Relaxed structures: Fd-3m CoCr2O4(100) on F-43m TiPtGe(100)

1 cell of CoCr2O4(100) on 2 of TiPtGe(100), with [01-1] along [001]; the film is strained by +1.1% and +1.1% in the plane and −1.4% along its normal. The learned potential PET-MAD placed the film on the substrate, for up to three pairs of terminations. DFT then relaxed up to 6 Å on each side of the interface, with the rest of the substrate held and the rest of the film rigid, and the same atoms of each slab alone.

The interface (9 Co, 18 Cr, 16 Ge, 36 O, 16 Pt and 16 Ti atoms), relaxed in r2SCAN+rVV10:
111
Lattice="4.1981 4.1981 0 -4.1981 4.1981 0 0 0 56" pbc="T T F"
Pt -0.006 6.287 6.642
Ge 0 0.117 7.645
Ge -0.003 4.064 7.642
Ti -1.907 2.098 7.737
Ti 1.903 2.098 7.734
Pt -2.099 4.195 9.209
Pt 2.097 4.194 9.206
Ti 0 0.006 10.65
Ti 0 4.192 10.651
Ge -2.097 6.294 10.679
Ge 2.1 6.293 10.679
Pt 0 2.099 12.14
Pt 0 6.297 12.14
Ge 0 0 13.624
Ti -2.099 2.099 13.624
Ti 2.099 2.099 13.624
Ge 0 4.198 13.624
Pt -2.099 4.198 15.108
Pt 2.099 4.198 15.108
Ti 0 0 16.593
Ge -2.099 2.099 16.593
Ge 2.099 2.099 16.593
Ti 0 4.198 16.593
Pt 0 2.099 18.077
Pt 0 6.297 18.077
Ge 0 0 19.561
Ti -2.099 2.099 19.561
Ti 2.099 2.099 19.561
Ge 0 4.198 19.561
Pt -2.099 4.198 21.046
Pt 2.099 4.198 21.046
Ti 0 0 22.53
Ge -2.099 2.099 22.53
Ge 2.099 2.099 22.53
Ti 0 4.198 22.53
Pt 0 2.099 24.014
Pt 0 6.297 24.014
Ti 2.09 2.096 25.488
Ge -0.027 4.199 25.498
Ge 4.174 4.194 25.494
Ti 2.087 6.295 25.494
Pt -2.13 4.197 26.971
Pt 2.067 4.196 26.963
Ge 2.057 2.099 28.364
Ge 1.93 6.291 28.424
Ti -0.062 4.385 28.578
Ti -0.07 8.268 28.554
Pt -0.083 2.123 29.58
O -0.35 4.403 30.444
O -0.219 8.068 30.415
Cr -0.808 6.282 30.57
Co 0.748 0.822 31.592
Cr -0.196 4.081 32.42
O -0.122 6.074 32.43
O -0.352 2.08 32.538
O -2.204 3.935 32.525
O 1.723 4.227 32.481
Cr 1.852 6.114 32.5
Co 2.865 3.05 33.444
O -0.347 3.958 34.41
O 1.965 6.284 34.419
Cr -0.238 1.974 34.504
Cr -2.333 4.077 34.488
O 1.747 1.864 34.569
O 4.069 4.18 34.567
Co 0.799 5.111 35.506
O -0.149 1.857 36.467
Cr 1.859 1.972 36.54
Cr 3.959 4.071 36.54
O -2.428 4.186 36.467
O 1.95 3.957 36.613
O -0.328 6.285 36.613
Co -1.289 3.021 37.563
O 1.975 2.062 38.514
O 3.844 3.981 38.514
Cr 1.86 4.071 38.586
Cr -0.238 6.17 38.587
O -0.125 4.161 38.659
O 1.746 6.08 38.659
Co 0.809 0.923 39.61
Cr -0.239 4.071 40.633
O 1.77 4.186 40.56
O -0.149 6.055 40.56
Cr 1.859 6.17 40.633
O -0.328 2.087 40.706
O -2.248 3.957 40.706
Co 2.909 3.021 41.656
O -0.354 3.981 42.607
O 1.975 6.26 42.607
Cr -0.239 1.972 42.68
Cr -2.338 4.071 42.679
O 1.746 1.882 42.752
O 4.074 4.161 42.752
Co 0.755 5.176 43.703
O -0.139 1.845 44.655
Cr 1.878 1.974 44.725
O 1.984 3.992 44.7
Cr 3.978 4.051 44.728
O -2.449 4.179 44.658
O -0.357 6.303 44.875
Co -1.387 2.939 45.743
Cr 1.786 4.182 46.575
O 1.903 2.194 46.678
O 3.793 4.038 46.806
O -0.143 4.095 46.78
O 1.657 6.032 46.869
Cr -0.279 6.214 47.005
Co 0.458 1.333 47.717
Cr -0.413 3.984 48.707
O -0.658 5.709 48.803
O -0.074 2.357 49.174

The strained slab of Fd-3m CoCr2O4(100) alone (9 Co, 18 Cr and 36 O atoms), relaxed in r2SCAN+rVV10:
63
Lattice="4.1981 4.1981 0 -4.1981 4.1981 0 0 0 33.6" pbc="T T F"
O 2.89 4.527 7.506
O -0.245 3.925 7.715
Cr 1.459 3.615 7.944
Co -0.045 0.718 8.735
Cr -0.774 4.143 9.546
O -2.806 4.005 9.646
O -0.625 6.087 9.614
O -0.918 2.134 9.744
O 1.227 4.212 9.733
Cr 1.269 6.202 9.723
Co 2.438 2.988 10.685
O -0.92 4.031 11.598
O 1.413 6.349 11.618
Cr -0.785 2.049 11.685
Cr -2.883 4.148 11.68
O 1.201 1.922 11.767
O 3.527 4.244 11.762
Co 0.24 5.163 12.697
O -0.693 1.926 13.659
Cr 1.315 2.041 13.732
Cr 3.415 4.14 13.732
O -2.972 4.255 13.66
O 1.407 4.026 13.805
O -0.872 6.354 13.806
Co -1.833 3.09 14.755
O 1.431 2.131 15.707
O 3.3 4.05 15.706
Cr 1.316 4.139 15.779
Cr -0.782 6.239 15.779
O -0.668 4.23 15.851
O 1.202 6.149 15.852
Co 0.265 0.992 16.802
Cr -0.783 4.14 17.826
O 1.226 4.255 17.753
O -0.693 6.124 17.753
Cr 1.315 6.239 17.826
O -0.872 2.156 17.899
O -2.792 4.026 17.898
Co 2.365 3.09 18.849
O -0.898 4.05 19.799
O 1.431 6.329 19.8
Cr -0.782 2.041 19.872
O 1.202 1.951 19.945
Cr -2.882 4.139 19.872
O 3.53 4.23 19.945
Co 0.212 5.245 20.896
O -0.683 1.914 21.848
Cr 1.334 2.043 21.918
O 1.44 4.061 21.893
Cr 3.434 4.119 21.921
O -2.993 4.248 21.851
O -0.901 6.372 22.067
Co -1.931 3.008 22.936
Cr 1.243 4.251 23.767
O 1.359 2.262 23.87
O 3.249 4.107 23.999
O -0.687 4.164 23.973
O 1.113 6.101 24.062
Cr -0.822 6.283 24.198
Co -0.086 1.402 24.909
Cr -0.957 4.053 25.9
O -1.202 5.778 25.995
O -0.618 2.426 26.367

The interface (9 Co, 18 Cr, 16 Ge, 36 O, 16 Pt and 16 Ti atoms), relaxed in r2SCAN+rVV10:
111
Lattice="4.1981 4.1981 0 -4.1981 4.1981 0 0 0 56" pbc="T T F"
Pt -0.006 6.287 6.808
Ge 0 0.117 7.812
Ge -0.003 4.064 7.808
Ti -1.907 2.098 7.903
Ti 1.903 2.098 7.9
Pt -2.099 4.195 9.375
Pt 2.097 4.194 9.373
Ti 0 0.006 10.817
Ti 0 4.192 10.817
Ge -2.097 6.294 10.845
Ge 2.1 6.293 10.845
Pt 0 2.099 12.306
Pt 0 6.297 12.306
Ge 0 0 13.79
Ti -2.099 2.099 13.79
Ti 2.099 2.099 13.79
Ge 0 4.198 13.79
Pt -2.099 4.198 15.275
Pt 2.099 4.198 15.275
Ti 0 0 16.759
Ge -2.099 2.099 16.759
Ge 2.099 2.099 16.759
Ti 0 4.198 16.759
Pt 0 2.099 18.243
Pt 0 6.297 18.243
Ge 0 0 19.727
Ti -2.099 2.099 19.727
Ti 2.099 2.099 19.727
Ge 0 4.198 19.727
Pt -2.099 4.198 21.212
Pt 2.099 4.198 21.212
Ti 0 0 22.696
Ge -2.099 2.099 22.696
Ge 2.099 2.099 22.696
Ti 0 4.198 22.696
Pt 0 2.099 24.18
Pt 0 6.297 24.18
Ti 2.091 6.286 25.642
Ti 2.095 2.098 25.669
Ge -4.189 4.197 25.686
Ge 0.021 4.203 25.661
Pt -2.063 4.142 27.112
Pt 2.082 4.226 27.169
Ge -1.709 2.051 28.527
Ge -1.952 6.295 28.568
Ti 0.005 4.171 28.745
Ti 0.08 8.032 28.74
O 1.166 6.894 29.898
Pt 0.226 1.708 29.984
O -0.234 4.517 30.529
Cr -2.143 4.205 30.892
Co 0.762 5.838 31.532
Cr -0.184 0.734 32.488
Cr 1.857 2.782 32.56
O 2.013 4.786 32.575
O -2.367 5.014 32.611
O -0.315 7.103 32.563
O -0.036 2.642 32.652
Co -1.198 3.793 33.582
O -0.309 0.57 34.513
O 2.027 2.911 34.483
Cr -0.189 6.994 34.548
O -2.406 2.681 34.649
Cr 1.917 4.901 34.561
O -0.071 5.006 34.645
Co 0.847 1.743 35.56
O 1.817 5.012 36.535
O -0.103 6.882 36.535
Cr -2.292 2.799 36.608
Cr -0.193 4.897 36.608
O -0.282 2.913 36.681
O -2.201 4.783 36.68
Co 2.956 3.848 37.63
O -2.177 2.889 38.582
O -0.307 4.808 38.581
O -0.078 0.789 38.727
O 1.792 2.708 38.727
Cr -0.192 2.798 38.654
Cr -2.292 4.897 38.654
Co 0.856 5.947 39.677
O -0.102 2.684 40.628
O -2.381 5.012 40.628
Cr -0.193 0.699 40.701
Cr 1.906 2.799 40.701
O 1.997 4.783 40.773
O -0.282 7.112 40.774
Co -1.242 3.848 41.724
O -0.307 0.61 42.675
O 2.021 2.889 42.675
Cr 1.907 4.897 42.747
Cr -0.192 6.996 42.748
O -2.406 2.708 42.82
O -0.078 4.988 42.82
Co 0.851 1.756 43.744
O 1.805 5.003 44.732
O -0.09 6.886 44.729
Cr -2.3 2.813 44.793
O -0.308 2.896 44.845
O -2.172 4.81 44.827
Cr -0.174 4.888 44.81
Co 2.911 3.794 45.83
Cr -0.206 2.75 46.793
O -2.164 2.98 46.763
O -0.309 4.765 46.829
Cr -2.288 4.972 46.754
O 1.697 2.662 46.93
O -0.056 0.763 47.002
Co 0.879 5.992 48.037
Cr 3.27 4.222 48.733
O 2.382 5.634 49.103
O -0.396 6.845 49.076

The strained slab of Fd-3m CoCr2O4(100) alone (9 Co, 18 Cr and 36 O atoms), relaxed in r2SCAN+rVV10:
63
Lattice="4.1981 4.1981 0 -4.1981 4.1981 0 0 0 32" pbc="T T F"
O -2.637 3.077 6.682
O 0.005 4.71 6.681
Cr -1.511 4.199 7.299
Co 0.884 5.927 7.698
O -0.041 2.623 8.81
O -2.367 5.007 8.804
Cr -0.166 0.708 8.883
Cr 1.889 2.795 8.872
O 2.047 4.787 8.9
O -0.31 7.099 8.899
Co -1.161 3.77 9.865
O -0.273 0.574 10.799
O 2.032 2.896 10.803
Cr 1.925 4.895 10.875
Cr -0.169 6.969 10.861
O -2.381 2.676 10.964
O -0.057 4.989 10.963
Co 0.885 1.732 11.906
Cr -2.265 2.784 12.929
Cr -0.166 4.882 12.929
O 1.844 4.997 12.856
O -0.075 6.867 12.856
O -0.255 2.898 13.002
O -2.174 4.768 13.001
Co 2.983 3.833 13.952
O -2.15 2.873 14.903
O -0.28 4.793 14.903
O -0.051 0.774 15.048
O 1.819 2.693 15.048
Cr -0.165 2.783 14.976
Cr -2.264 4.882 14.975
Co 0.883 5.932 15.998
O -0.075 2.668 16.949
O -2.354 4.997 16.949
Cr -0.166 0.684 17.022
Cr 1.933 2.784 17.022
O 2.024 4.768 17.095
O -0.255 7.096 17.095
Co -1.215 3.833 18.045
O -0.28 0.595 18.996
O 2.048 2.873 18.996
O -2.379 2.693 19.141
Cr 1.934 4.882 19.068
O -0.051 4.973 19.141
Cr -0.165 6.981 19.069
Co 0.879 1.741 20.065
Cr -2.273 2.798 21.114
O -2.144 4.795 21.148
Cr -0.146 4.873 21.131
O 1.832 4.988 21.053
O -0.063 6.871 21.05
O -0.281 2.881 21.166
Co 2.939 3.779 22.151
Cr -0.179 2.735 23.114
O -2.137 2.965 23.084
O -0.282 4.75 23.15
Cr -2.26 4.957 23.076
O -0.029 0.748 23.323
O 1.725 2.647 23.251
Co 0.906 5.977 24.358
Cr 3.298 4.207 25.054
O 2.409 5.619 25.424
O -0.369 6.83 25.397
